Relaxed structures from a DFT study of an adlayer of hfac on Cu(111)

They can include metastable forms and reference structures, such as a clean host or a free molecule. Learned potentials proposed many of the starting structures, and made any amorphous part.

A slab (C25Cu100F30H5O10), relaxed in rev-vdW-DF2 with the first 50 atoms held:
170
Lattice="12.7551 0 0 -6.3776 11.0463 0 0 0 27.5" pbc="T T F"
Cu 1.275 0.736 6
Cu 3.826 0.736 6
Cu 6.378 0.736 6
Cu 8.929 0.736 6
Cu 11.48 0.736 6
Cu 0 2.946 6
Cu 2.551 2.946 6
Cu 5.102 2.946 6
Cu 7.653 2.946 6
Cu 10.204 2.946 6
Cu -1.276 5.155 6
Cu 1.275 5.155 6
Cu 3.826 5.155 6
Cu 6.378 5.155 6
Cu 8.929 5.155 6
Cu -2.551 7.364 6
Cu 0 7.364 6
Cu 2.551 7.364 6
Cu 5.102 7.364 6
Cu 7.653 7.364 6
Cu -3.827 9.573 6
Cu -1.276 9.573 6
Cu 1.275 9.573 6
Cu 3.826 9.573 6
Cu 6.378 9.573 6
Cu 0 0 8.083
Cu 2.551 0 8.083
Cu 5.102 0 8.083
Cu 7.653 0 8.083
Cu 10.204 0 8.083
Cu -1.276 2.209 8.083
Cu 1.276 2.209 8.083
Cu 3.826 2.209 8.083
Cu 6.378 2.209 8.083
Cu 8.929 2.209 8.083
Cu -2.551 4.418 8.083
Cu 0 4.418 8.083
Cu 2.551 4.418 8.083
Cu 5.102 4.418 8.083
Cu 7.653 4.418 8.083
Cu -3.827 6.628 8.083
Cu -1.276 6.628 8.083
Cu 1.275 6.628 8.083
Cu 3.826 6.628 8.083
Cu 6.378 6.628 8.083
Cu -5.102 8.837 8.083
Cu -2.551 8.837 8.083
Cu 0 8.837 8.083
Cu 2.551 8.837 8.083
Cu 5.102 8.837 8.083
Cu 2.534 1.466 10.149
Cu 10.198 1.472 10.129
Cu 1.272 3.712 10.145
Cu 3.824 3.68 10.121
Cu -2.542 5.878 10.138
Cu 5.091 5.883 10.123
Cu 7.649 5.903 10.148
Cu -3.838 8.111 10.139
Cu -1.264 8.108 10.127
Cu 3.8 8.092 10.144
Cu 6.379 8.111 10.139
Cu 5.106 10.295 10.139
Cu 0.016 1.472 10.15
Cu 5.125 1.46 10.158
Cu 7.643 1.495 10.248
Cu -1.284 3.682 10.151
Cu 6.404 3.669 10.175
Cu 8.904 3.66 10.175
Cu -0.004 5.893 10.172
Cu 2.515 5.91 10.207
Cu 1.28 8.111 10.166
Cu -5.106 10.321 10.175
Cu -2.551 10.295 10.162
Cu 0.003 10.329 10.189
Cu 2.533 10.326 10.172
Cu 3.804 0.747 12.144
Cu 11.512 0.721 12.141
Cu 2.548 2.942 12.149
Cu -2.559 7.344 12.133
Cu 5.087 7.344 12.135
Cu 8.968 0.679 12.218
Cu 0.011 2.921 12.163
Cu 5.067 2.961 12.152
Cu 10.267 2.989 12.17
Cu 3.825 5.144 12.166
Cu -1.307 5.156 12.243
Cu 6.342 5.18 12.17
Cu 8.933 5.18 12.17
Cu -0.013 7.328 12.158
Cu 7.648 7.321 12.188
Cu -3.806 9.597 12.208
Cu -1.326 9.571 12.2
Cu 1.316 9.595 12.224
Cu 3.85 9.572 12.177
Cu 6.325 9.585 12.209
Cu 1.268 0.739 12.326
Cu 6.347 0.757 12.325
Cu 1.27 5.136 12.29
Cu 2.559 7.368 12.298
Cu 7.601 3.035 12.414
O 9.25 2.1 13.699
O -0.038 8.699 13.746
O 7.605 8.759 13.737
O 0.392 5.093 14.117
O 6.677 0.519 14.277
O 2.829 8.014 14.255
O 7.089 3.738 14.394
F 3.845 0.653 14.487
F 3.116 5.107 14.712
O 1.206 0.576 14.801
F 2.285 3.083 14.757
F 5.924 6.811 14.769
F -2.256 7.444 14.838
F 11.043 0.347 14.885
F -0.958 2.39 14.935
F 4.824 2.561 14.869
C 9.466 2.144 14.983
C -0.074 8.345 15
C 7.413 8.612 15.024
F 8.03 6.316 15.114
C 0.801 4.803 15.309
C 6.069 0.614 15.398
C 4.695 1.299 15.351
C 10.81 1.575 15.414
C 2.244 4.298 15.385
C 7.053 7.196 15.441
C 2.354 8.038 15.417
C 7.492 3.465 15.548
F -2.114 9.485 15.536
C -1.49 8.285 15.583
O -2.16 4.944 15.693
C 0.992 8.043 15.811
C -5.213 10.962 15.844
C 8.651 2.74 15.907
C -5.304 9.55 16.009
O 2.376 10.656 16.125
F 4.45 8.756 16.325
F 5.629 4.734 16.371
F 4.066 1.371 16.524
C 0.095 4.827 16.489
F 2.724 4.137 16.62
C -1.327 4.967 16.599
C 3.395 7.962 16.571
C 6.531 0.267 16.659
F 10.941 1.511 16.739
F 3.848 6.693 16.692
C 6.659 3.979 16.763
F 6.818 7.092 16.752
F -1.517 7.867 16.859
H 0.782 7.877 16.865
C 1.499 10.953 16.941
H 8.924 2.691 16.96
H 7.309 9.192 17.025
F 1.126 1.959 17.148
C 1.153 0.625 17.244
H 0.653 4.658 17.407
H 5.869 0.45 17.502
F 6.154 2.948 17.484
F 7.445 4.684 17.601
F 2.865 8.292 17.766
F 0.083 0.224 17.97
F 2.252 0.262 17.956
C -1.863 5.072 18.064
F -2.953 5.854 18.132
F -2.209 3.835 18.518
C 1.871 11.027 18.459
F 3.175 10.82 18.671
F -0.94 5.573 18.923
F 7.94 1.208 18.962
F 1.161 10.113 19.172

A slab (C25Cu100F30H5O10), relaxed in rev-vdW-DF2 with the first 50 atoms held:
170
Lattice="12.7551 0 0 -6.3776 11.0463 0 0 0 27.5" pbc="T T F"
Cu 1.275 0.736 6
Cu 3.826 0.736 6
Cu 6.378 0.736 6
Cu 8.929 0.736 6
Cu 11.48 0.736 6
Cu 0 2.946 6
Cu 2.551 2.946 6
Cu 5.102 2.946 6
Cu 7.653 2.946 6
Cu 10.204 2.946 6
Cu -1.276 5.155 6
Cu 1.275 5.155 6
Cu 3.826 5.155 6
Cu 6.378 5.155 6
Cu 8.929 5.155 6
Cu -2.551 7.364 6
Cu 0 7.364 6
Cu 2.551 7.364 6
Cu 5.102 7.364 6
Cu 7.653 7.364 6
Cu -3.827 9.573 6
Cu -1.276 9.573 6
Cu 1.275 9.573 6
Cu 3.826 9.573 6
Cu 6.378 9.573 6
Cu 0 0 8.083
Cu 2.551 0 8.083
Cu 5.102 0 8.083
Cu 7.653 0 8.083
Cu 10.204 0 8.083
Cu -1.276 2.209 8.083
Cu 1.276 2.209 8.083
Cu 3.826 2.209 8.083
Cu 6.378 2.209 8.083
Cu 8.929 2.209 8.083
Cu -2.551 4.418 8.083
Cu 0 4.418 8.083
Cu 2.551 4.418 8.083
Cu 5.102 4.418 8.083
Cu 7.653 4.418 8.083
Cu -3.827 6.628 8.083
Cu -1.276 6.628 8.083
Cu 1.275 6.628 8.083
Cu 3.826 6.628 8.083
Cu 6.378 6.628 8.083
Cu -5.102 8.837 8.083
Cu -2.551 8.837 8.083
Cu 0 8.837 8.083
Cu 2.551 8.837 8.083
Cu 5.102 8.837 8.083
Cu 10.209 1.472 10.122
Cu -1.273 3.687 10.147
Cu 3.823 3.671 10.118
Cu -2.539 5.879 10.138
Cu 5.097 5.878 10.13
Cu -1.267 8.107 10.126
Cu 1.276 8.115 10.139
Cu 3.825 8.097 10.127
Cu 5.098 10.294 10.147
Cu 0.027 1.468 10.162
Cu 2.525 1.465 10.167
Cu 5.122 1.454 10.157
Cu 7.643 1.49 10.226
Cu 1.272 3.708 10.15
Cu 6.398 3.675 10.175
Cu 8.906 3.665 10.164
Cu 0.003 5.895 10.179
Cu 2.519 5.886 10.171
Cu 7.648 5.907 10.171
Cu -3.842 8.106 10.156
Cu 6.396 8.106 10.154
Cu -5.098 10.332 10.19
Cu -2.561 10.295 10.156
Cu 0.009 10.328 10.184
Cu 2.547 10.313 10.175
Cu 3.796 0.74 12.146
Cu 11.525 0.72 12.145
Cu 5.05 2.95 12.147
Cu 10.286 2.994 12.146
Cu -2.54 7.344 12.142
Cu 2.562 7.315 12.15
Cu 5.12 7.333 12.146
Cu 8.981 0.689 12.185
Cu 0.02 2.922 12.166
Cu 2.542 2.944 12.163
Cu 3.823 5.137 12.161
Cu 6.343 5.183 12.213
Cu 8.949 5.185 12.165
Cu -0.007 7.356 12.166
Cu -3.815 9.584 12.229
Cu -1.332 9.569 12.18
Cu 1.301 9.609 12.203
Cu 3.909 9.579 12.218
Cu 6.369 9.571 12.187
Cu 6.343 0.753 12.316
Cu 7.591 3.027 12.34
Cu 1.257 5.138 12.315
Cu -1.294 5.167 12.251
Cu 7.653 7.321 12.274
Cu 1.272 0.728 12.455
O 9.139 2.186 13.634
O 2.892 8.638 13.8
O 0.148 8.764 13.797
O -4.803 8.662 13.906
O 6.936 3.825 14.246
O 0.316 5.143 14.158
O 6.734 0.555 14.281
F 3.918 0.422 14.517
O 1.146 0.686 14.638
F 4.728 2.428 14.82
F 2.361 3.337 14.843
F 3.021 5.422 14.769
F 11.013 0.571 14.884
C 9.326 2.272 14.92
F -1.112 2.64 14.864
F 4.891 7.357 14.944
C 2.753 8.335 15.035
C 0.314 8.401 15.024
F 8.03 6.313 15.138
F -1.706 7.235 15.057
C -4.772 8.703 15.195
C 6.134 0.621 15.403
C 4.708 1.179 15.35
C 10.698 1.795 15.373
C 7.324 3.584 15.417
C 0.737 4.94 15.367
C 2.215 4.548 15.452
C 1.278 0.096 15.731
C -1.016 8.18 15.742
C 1.52 8.152 15.668
F -1.787 9.294 15.722
C 8.469 2.863 15.813
C 4.077 8.073 15.78
O -2.267 4.866 15.974
C 7.993 7.374 15.971
C -4.82 9.793 16.029
F 5.506 4.957 16.14
F 4.735 9.199 16.084
O 2.478 10.823 16.101
F 4.077 1.236 16.523
C 6.469 4.145 16.588
C 0.061 4.925 16.565
C 6.61 0.29 16.668
F 10.81 1.791 16.702
F 2.715 4.447 16.689
F 6.878 7.29 16.731
H 1.505 7.855 16.716
C -1.355 4.873 16.793
F -3.715 7.296 16.819
F 0.822 2.182 16.869
H 8.725 2.846 16.87
F 3.891 7.36 16.903
C 1.568 10.945 16.929
F -0.877 7.802 17.021
C 1.021 0.875 17.067
H -4.762 9.557 17.092
F 5.874 3.13 17.271
H 5.928 0.396 17.507
H 0.679 4.793 17.451
F 7.235 4.802 17.478
F -0.069 0.352 17.68
F 2.048 0.734 17.941
C -1.713 4.738 18.313
C 1.94 10.7 18.42
F 9.724 4.564 18.495
F 2.831 9.693 18.53
F 8.886 0.774 18.935
F -1.073 3.679 18.874
F -1.336 5.846 19.001
F 0.869 10.39 19.19

A slab (C25Cu100F30H5O10), relaxed in rev-vdW-DF2 with the first 50 atoms held:
170
Lattice="12.7551 0 0 -6.3776 11.0463 0 0 0 27.5" pbc="T T F"
Cu 1.275 0.736 6
Cu 3.826 0.736 6
Cu 6.378 0.736 6
Cu 8.929 0.736 6
Cu 11.48 0.736 6
Cu 0 2.946 6
Cu 2.551 2.946 6
Cu 5.102 2.946 6
Cu 7.653 2.946 6
Cu 10.204 2.946 6
Cu -1.276 5.155 6
Cu 1.275 5.155 6
Cu 3.826 5.155 6
Cu 6.378 5.155 6
Cu 8.929 5.155 6
Cu -2.551 7.364 6
Cu 0 7.364 6
Cu 2.551 7.364 6
Cu 5.102 7.364 6
Cu 7.653 7.364 6
Cu -3.827 9.573 6
Cu -1.276 9.573 6
Cu 1.275 9.573 6
Cu 3.826 9.573 6
Cu 6.378 9.573 6
Cu 0 0 8.083
Cu 2.551 0 8.083
Cu 5.102 0 8.083
Cu 7.653 0 8.083
Cu 10.204 0 8.083
Cu -1.276 2.209 8.083
Cu 1.276 2.209 8.083
Cu 3.826 2.209 8.083
Cu 6.378 2.209 8.083
Cu 8.929 2.209 8.083
Cu -2.551 4.418 8.083
Cu 0 4.418 8.083
Cu 2.551 4.418 8.083
Cu 5.102 4.418 8.083
Cu 7.653 4.418 8.083
Cu -3.827 6.628 8.083
Cu -1.276 6.628 8.083
Cu 1.275 6.628 8.083
Cu 3.826 6.628 8.083
Cu 6.378 6.628 8.083
Cu -5.102 8.837 8.083
Cu -2.551 8.837 8.083
Cu 0 8.837 8.083
Cu 2.551 8.837 8.083
Cu 5.102 8.837 8.083
Cu 10.208 1.472 10.122
Cu -1.274 3.687 10.147
Cu 3.823 3.672 10.118
Cu -2.539 5.879 10.138
Cu 5.097 5.878 10.13
Cu -1.267 8.107 10.126
Cu 1.276 8.115 10.139
Cu 3.825 8.097 10.127
Cu 5.098 10.294 10.147
Cu 0.026 1.468 10.162
Cu 2.525 1.465 10.167
Cu 5.122 1.454 10.157
Cu 7.643 1.491 10.226
Cu 1.271 3.708 10.15
Cu 6.398 3.675 10.175
Cu 8.906 3.665 10.164
Cu 0.002 5.896 10.179
Cu 2.519 5.886 10.171
Cu 7.648 5.907 10.171
Cu -3.842 8.106 10.156
Cu 6.396 8.107 10.154
Cu -5.098 10.333 10.189
Cu -2.561 10.295 10.156
Cu 0.008 10.328 10.184
Cu 2.547 10.314 10.175
Cu 3.796 0.74 12.145
Cu 11.525 0.721 12.146
Cu 5.049 2.95 12.148
Cu 10.285 2.994 12.147
Cu -2.54 7.345 12.143
Cu 2.562 7.315 12.15
Cu 5.12 7.333 12.146
Cu 8.981 0.69 12.186
Cu 0.02 2.922 12.167
Cu 2.542 2.945 12.163
Cu 3.823 5.137 12.161
Cu 6.343 5.184 12.215
Cu 8.949 5.186 12.165
Cu -0.007 7.357 12.166
Cu -3.814 9.584 12.228
Cu -1.332 9.57 12.179
Cu 1.302 9.61 12.202
Cu 3.909 9.581 12.218
Cu 6.369 9.572 12.188
Cu 6.343 0.753 12.317
Cu 7.591 3.028 12.34
Cu 1.258 5.138 12.314
Cu -1.295 5.167 12.252
Cu 7.653 7.322 12.274
Cu 1.272 0.728 12.457
O 9.132 2.189 13.636
O 2.9 8.636 13.8
O 0.156 8.766 13.797
O -4.805 8.665 13.906
O 6.928 3.831 14.246
O 0.31 5.141 14.154
O 6.731 0.557 14.283
F 3.914 0.422 14.516
O 1.141 0.691 14.636
F 4.723 2.428 14.818
F 2.358 3.343 14.848
F 3.014 5.429 14.771
F 11.004 0.575 14.89
C 9.315 2.275 14.922
F -1.123 2.645 14.865
F 4.902 7.363 14.946
C 2.761 8.335 15.035
C 0.323 8.402 15.023
F 8.027 6.318 15.141
F -1.693 7.231 15.062
C -4.771 8.709 15.195
C 4.703 1.18 15.349
C 6.128 0.622 15.405
C 10.688 1.8 15.377
C 7.314 3.588 15.418
C 0.728 4.944 15.365
C 2.208 4.556 15.454
C 1.276 0.102 15.729
C -1.007 8.182 15.742
C 1.528 8.151 15.668
F -1.781 9.293 15.715
C 8.456 2.865 15.815
C 4.085 8.077 15.781
O -2.277 4.867 15.972
C 7.995 7.38 15.973
C -4.817 9.8 16.028
F 5.498 4.964 16.141
F 4.739 9.206 16.086
O 2.471 10.824 16.109
F 4.071 1.239 16.521
C 6.459 4.15 16.589
C 0.05 4.932 16.562
C 6.602 0.29 16.67
F 10.801 1.8 16.705
F 2.706 4.458 16.692
F 6.884 7.298 16.738
H 1.513 7.855 16.716
C -1.365 4.877 16.79
F -3.709 7.302 16.816
F 0.815 2.187 16.867
H 8.71 2.845 16.872
F 3.901 7.364 16.905
C 1.559 10.946 16.934
F -0.869 7.811 17.023
C 1.015 0.88 17.065
H -4.757 9.566 17.091
F 5.862 3.135 17.271
H 0.669 4.805 17.449
H 5.918 0.396 17.508
F 7.226 4.805 17.48
F -0.075 0.355 17.675
F 2.04 0.741 17.941
C -1.722 4.743 18.311
C 1.932 10.701 18.425
F 9.716 4.562 18.494
F 2.784 9.66 18.537
F 8.926 0.755 18.925
F -1.076 3.688 18.874
F -1.351 5.854 18.997
F 0.857 10.439 19.207

A slab (C30Cu100F36H6O12), relaxed in rev-vdW-DF2 with the first 50 atoms held:
184
Lattice="12.7551 0 0 -6.3776 11.0463 0 0 0 27.5" pbc="T T F"
Cu 1.275 0.736 6
Cu 3.826 0.736 6
Cu 6.378 0.736 6
Cu 8.929 0.736 6
Cu 11.48 0.736 6
Cu 0 2.946 6
Cu 2.551 2.946 6
Cu 5.102 2.946 6
Cu 7.653 2.946 6
Cu 10.204 2.946 6
Cu -1.276 5.155 6
Cu 1.275 5.155 6
Cu 3.826 5.155 6
Cu 6.378 5.155 6
Cu 8.929 5.155 6
Cu -2.551 7.364 6
Cu 0 7.364 6
Cu 2.551 7.364 6
Cu 5.102 7.364 6
Cu 7.653 7.364 6
Cu -3.827 9.573 6
Cu -1.276 9.573 6
Cu 1.275 9.573 6
Cu 3.826 9.573 6
Cu 6.378 9.573 6
Cu 0 0 8.083
Cu 2.551 0 8.083
Cu 5.102 0 8.083
Cu 7.653 0 8.083
Cu 10.204 0 8.083
Cu -1.276 2.209 8.083
Cu 1.276 2.209 8.083
Cu 3.826 2.209 8.083
Cu 6.378 2.209 8.083
Cu 8.929 2.209 8.083
Cu -2.551 4.418 8.083
Cu 0 4.418 8.083
Cu 2.551 4.418 8.083
Cu 5.102 4.418 8.083
Cu 7.653 4.418 8.083
Cu -3.827 6.628 8.083
Cu -1.276 6.628 8.083
Cu 1.275 6.628 8.083
Cu 3.826 6.628 8.083
Cu 6.378 6.628 8.083
Cu -5.102 8.837 8.083
Cu -2.551 8.837 8.083
Cu 0 8.837 8.083
Cu 2.551 8.837 8.083
Cu 5.102 8.837 8.083
Cu 2.526 1.467 10.147
Cu 5.107 1.486 10.134
Cu 7.657 1.502 10.145
Cu 10.21 1.481 10.123
Cu 3.831 3.681 10.141
Cu 6.393 3.68 10.146
Cu 5.106 5.883 10.134
Cu 7.645 5.894 10.134
Cu -2.549 10.304 10.12
Cu 0.008 10.302 10.124
Cu 2.549 10.306 10.123
Cu 0.007 1.481 10.169
Cu -1.271 3.701 10.199
Cu 1.255 3.68 10.157
Cu 8.918 3.688 10.167
Cu -2.541 5.912 10.213
Cu -0.027 5.878 10.179
Cu 2.535 5.915 10.187
Cu -3.804 8.098 10.169
Cu -1.29 8.079 10.182
Cu 1.291 8.075 10.195
Cu 3.789 8.076 10.166
Cu 6.37 8.134 10.156
Cu -5.114 10.32 10.181
Cu 5.112 10.297 10.157
Cu 6.419 0.712 12.148
Cu 11.432 0.727 12.138
Cu 3.907 0.784 12.105
Cu 5.088 7.362 12.144
Cu 7.629 7.368 12.132
Cu -1.222 9.577 12.145
Cu 3.807 9.555 12.132
Cu 8.918 0.72 12.155
Cu 1.218 0.776 12.249
Cu 10.171 2.927 12.174
Cu 2.567 2.979 12.163
Cu 5.089 2.959 12.189
Cu 1.275 5.145 12.182
Cu 3.805 5.16 12.162
Cu 6.37 5.177 12.176
Cu 8.902 5.159 12.163
Cu 0.022 7.36 12.186
Cu -3.819 9.528 12.156
Cu 1.285 9.56 12.179
Cu -0.031 2.946 12.273
Cu 7.691 2.893 12.306
Cu -1.303 5.156 12.334
Cu 6.368 9.577 12.313
Cu -2.566 7.399 12.416
Cu 2.581 7.337 12.591
O 2.761 0.001 13.567
O 6.378 3.659 13.732
O 0.466 2.281 14.08
O -1.802 5.071 14.247
F 3.787 9.529 14.345
O 6.636 10.046 14.349
O -2.527 7.903 14.354
F 5.537 6.115 14.54
F 0.09 6.984 14.46
F 7.513 7.633 14.503
F 11.029 0.66 14.571
F 4.831 1.391 14.586
F 10.385 2.714 14.612
F 1.063 5.006 14.611
F 8.413 5.656 14.579
O 2.766 7.086 14.598
F 1.606 9.662 14.662
F -1.113 10.329 14.784
F 3.935 4.676 14.854
C -3.382 10.963 14.852
C 6.126 3.851 15.023
O 7.852 1.42 15.118
C 4.427 0.261 15.228
C 0.179 5.855 15.242
C 11.185 1.829 15.264
C -0.081 2.195 15.255
C 5.179 5.005 15.274
C 8.323 6.818 15.279
C 2.772 9.323 15.285
C -1.179 5.193 15.365
C -3.097 7.541 15.457
C -5.571 10.072 15.475
C 2.808 7.851 15.641
O 2.801 2.517 15.813
C -4.266 10.519 15.793
C 7.308 1.934 16.094
C 6.503 3.126 16.102
F 5.574 8.521 16.302
F 2.992 10.187 16.259
F 0.69 6.216 16.394
F 7.656 6.557 16.401
F 4.602 0.417 16.535
F 10.684 1.654 16.478
C 0.528 2.295 16.482
F 5.158 5.387 16.546
O 8.992 4.039 16.621
O -0.487 8.582 16.631
C 1.941 2.458 16.685
C -1.513 4.848 16.663
C 6.367 9.533 16.688
C -2.74 7.786 16.766
H -3.948 10.499 16.833
C 2.918 7.601 16.994
H 6.149 3.474 17.068
C 10.032 4.313 17.209
F 5.591 10.507 17.209
C -1.513 8.366 17.259
H -0.098 2.198 17.367
H -0.75 5.074 17.404
O 2.736 5.23 17.393
F 0.724 10.957 17.355
C 7.424 1.211 17.491
H -3.453 7.473 17.526
H 2.995 8.498 17.606
F 7.171 9.085 17.675
C 2.965 6.375 17.752
F 8.675 1.275 17.987
C 2.374 2.371 18.183
F 6.591 1.748 18.41
F 3.66 2.676 18.362
F 2.198 1.067 18.584
C 10.093 4.075 18.756
C -1.534 8.76 18.774
F -2.084 10 18.9
F 10.865 2.989 19.034
F 1.607 3.13 18.988
C 3.379 6.612 19.242
F 8.873 3.87 19.264
F 4.613 7.19 19.295
F -0.297 8.794 19.283
F -2.109 5.134 19.397
F -2.281 7.914 19.524
F 3.427 5.467 19.929
F 2.511 7.45 19.862

A slab (C30Cu100F36H6O12), relaxed in rev-vdW-DF2 with the first 50 atoms held:
184
Lattice="12.7551 0 0 -6.3776 11.0463 0 0 0 27.5" pbc="T T F"
Cu 1.275 0.736 6
Cu 3.826 0.736 6
Cu 6.378 0.736 6
Cu 8.929 0.736 6
Cu 11.48 0.736 6
Cu 0 2.946 6
Cu 2.551 2.946 6
Cu 5.102 2.946 6
Cu 7.653 2.946 6
Cu 10.204 2.946 6
Cu -1.276 5.155 6
Cu 1.275 5.155 6
Cu 3.826 5.155 6
Cu 6.378 5.155 6
Cu 8.929 5.155 6
Cu -2.551 7.364 6
Cu 0 7.364 6
Cu 2.551 7.364 6
Cu 5.102 7.364 6
Cu 7.653 7.364 6
Cu -3.827 9.573 6
Cu -1.276 9.573 6
Cu 1.275 9.573 6
Cu 3.826 9.573 6
Cu 6.378 9.573 6
Cu 0 0 8.083
Cu 2.551 0 8.083
Cu 5.102 0 8.083
Cu 7.653 0 8.083
Cu 10.204 0 8.083
Cu -1.276 2.209 8.083
Cu 1.276 2.209 8.083
Cu 3.826 2.209 8.083
Cu 6.378 2.209 8.083
Cu 8.929 2.209 8.083
Cu -2.551 4.418 8.083
Cu 0 4.418 8.083
Cu 2.551 4.418 8.083
Cu 5.102 4.418 8.083
Cu 7.653 4.418 8.083
Cu -3.827 6.628 8.083
Cu -1.276 6.628 8.083
Cu 1.275 6.628 8.083
Cu 3.826 6.628 8.083
Cu 6.378 6.628 8.083
Cu -5.102 8.837 8.083
Cu -2.551 8.837 8.083
Cu 0 8.837 8.083
Cu 2.551 8.837 8.083
Cu 5.102 8.837 8.083
Cu 10.216 1.477 10.145
Cu 2.566 5.883 10.144
Cu 5.106 5.887 10.129
Cu 7.654 5.892 10.125
Cu 1.264 8.085 10.123
Cu 3.827 8.108 10.125
Cu -2.563 10.314 10.116
Cu -0.003 10.313 10.11
Cu 2.551 10.313 10.125
Cu -0.005 1.473 10.156
Cu 2.532 1.486 10.179
Cu 5.087 1.488 10.155
Cu 7.655 1.503 10.159
Cu -1.287 3.705 10.183
Cu 1.284 3.663 10.169
Cu 3.818 3.67 10.201
Cu 6.383 3.667 10.171
Cu 8.902 3.681 10.175
Cu -2.53 5.902 10.236
Cu -0.027 5.862 10.168
Cu -3.795 8.093 10.162
Cu -1.299 8.078 10.163
Cu 6.377 8.137 10.161
Cu -5.118 10.315 10.175
Cu 5.119 10.323 10.2
Cu 6.391 0.719 12.142
Cu 1.302 5.172 12.137
Cu 6.44 5.2 12.132
Cu 0.003 7.348 12.139
Cu 7.647 7.375 12.121
Cu -3.827 9.513 12.148
Cu -1.26 9.57 12.116
Cu 1.272 9.563 12.121
Cu 3.881 0.747 12.157
Cu 8.912 0.721 12.163
Cu 11.41 0.738 12.24
Cu 1.223 0.763 12.192
Cu 5.122 2.884 12.234
Cu 10.143 2.938 12.176
Cu 0.005 3.004 12.175
Cu 8.917 5.136 12.18
Cu 3.818 5.189 12.199
Cu 2.561 7.389 12.164
Cu 5.084 7.395 12.151
Cu 3.806 9.57 12.185
Cu 7.654 2.901 12.438
Cu 2.558 2.96 12.358
Cu -1.295 5.128 12.433
Cu -2.545 7.37 12.416
Cu 6.352 9.583 12.365
O -3.796 11.012 13.616
O 5.351 4.445 13.668
O -0.221 1.747 13.784
F 0.815 9.431 14.34
O -1.488 4.812 14.412
F 1.207 5 14.4
O -2.326 7.596 14.398
F 0.38 7.015 14.473
F 7.619 7.566 14.451
O 6.338 9.801 14.5
O 2.597 2.788 14.587
F 8.5 5.58 14.578
F 5.1 7.125 14.614
F 2.308 10.973 14.608
O 7.431 2.505 14.733
F -1.502 10.074 14.792
F 4.744 1.199 14.895
F 10.072 2.249 14.938
C 5.518 4.809 14.926
F 3.408 5.774 14.93
C -3.631 10.902 14.908
C -0.34 2 15.054
C 0.478 5.877 15.208
C 4.679 6.012 15.312
C 8.398 6.75 15.261
C 1.488 10.143 15.311
C 4.184 0.052 15.351
C -0.867 5.223 15.466
C -3.013 7.429 15.47
O 2.839 8.265 15.544
F 10.864 0.313 15.555
C 11.055 1.648 15.643
C 6.913 9.989 15.587
C 1.97 2.744 15.665
C 7.044 3.051 15.778
C -4.538 10.495 15.84
C 0.609 2.458 15.925
C 6.265 4.234 15.895
F 0.598 10.897 15.938
C 2.264 9.149 16.194
F 1.21 6.13 16.274
F 7.687 6.542 16.365
F 4.72 6.297 16.602
F 4.334 0.008 16.676
O 9.34 4.305 16.683
O -0.437 8.361 16.732
F 5.039 9.016 16.743
F 4.021 3.228 16.833
C -1.188 5.109 16.803
C -2.754 7.815 16.772
F 10.945 1.982 16.934
H 6.182 4.665 16.887
C 6.206 9.608 16.93
H -4.212 10.503 16.878
H 0.299 2.542 16.964
C 2.72 2.998 17.014
F 8.379 1.622 17.231
C 7.282 2.39 17.19
C -2.425 4.631 17.331
C -1.53 8.343 17.289
F 6.205 1.616 17.482
H -0.448 5.465 17.514
H -3.551 7.655 17.495
C 2.196 9.38 17.586
F 2.185 4.048 17.667
F 6.998 8.776 17.653
F 6.032 10.725 17.685
F 2.591 1.909 17.818
H 1.751 10.307 17.933
F 7.351 3.299 18.178
O 2.944 7.256 18.375
C 2.603 8.424 18.564
C -1.611 8.868 18.759
C -2.532 4.557 18.89
F -2.819 9.434 19.026
F -0.663 9.786 19.003
F 9.934 3.299 19.283
F 9.227 5.372 19.313
F -1.395 4.928 19.522
F -1.44 7.839 19.62
C 2.59 8.9 20.053
F 2.248 10.204 20.196
F 3.82 8.739 20.588
F 1.718 8.162 20.769
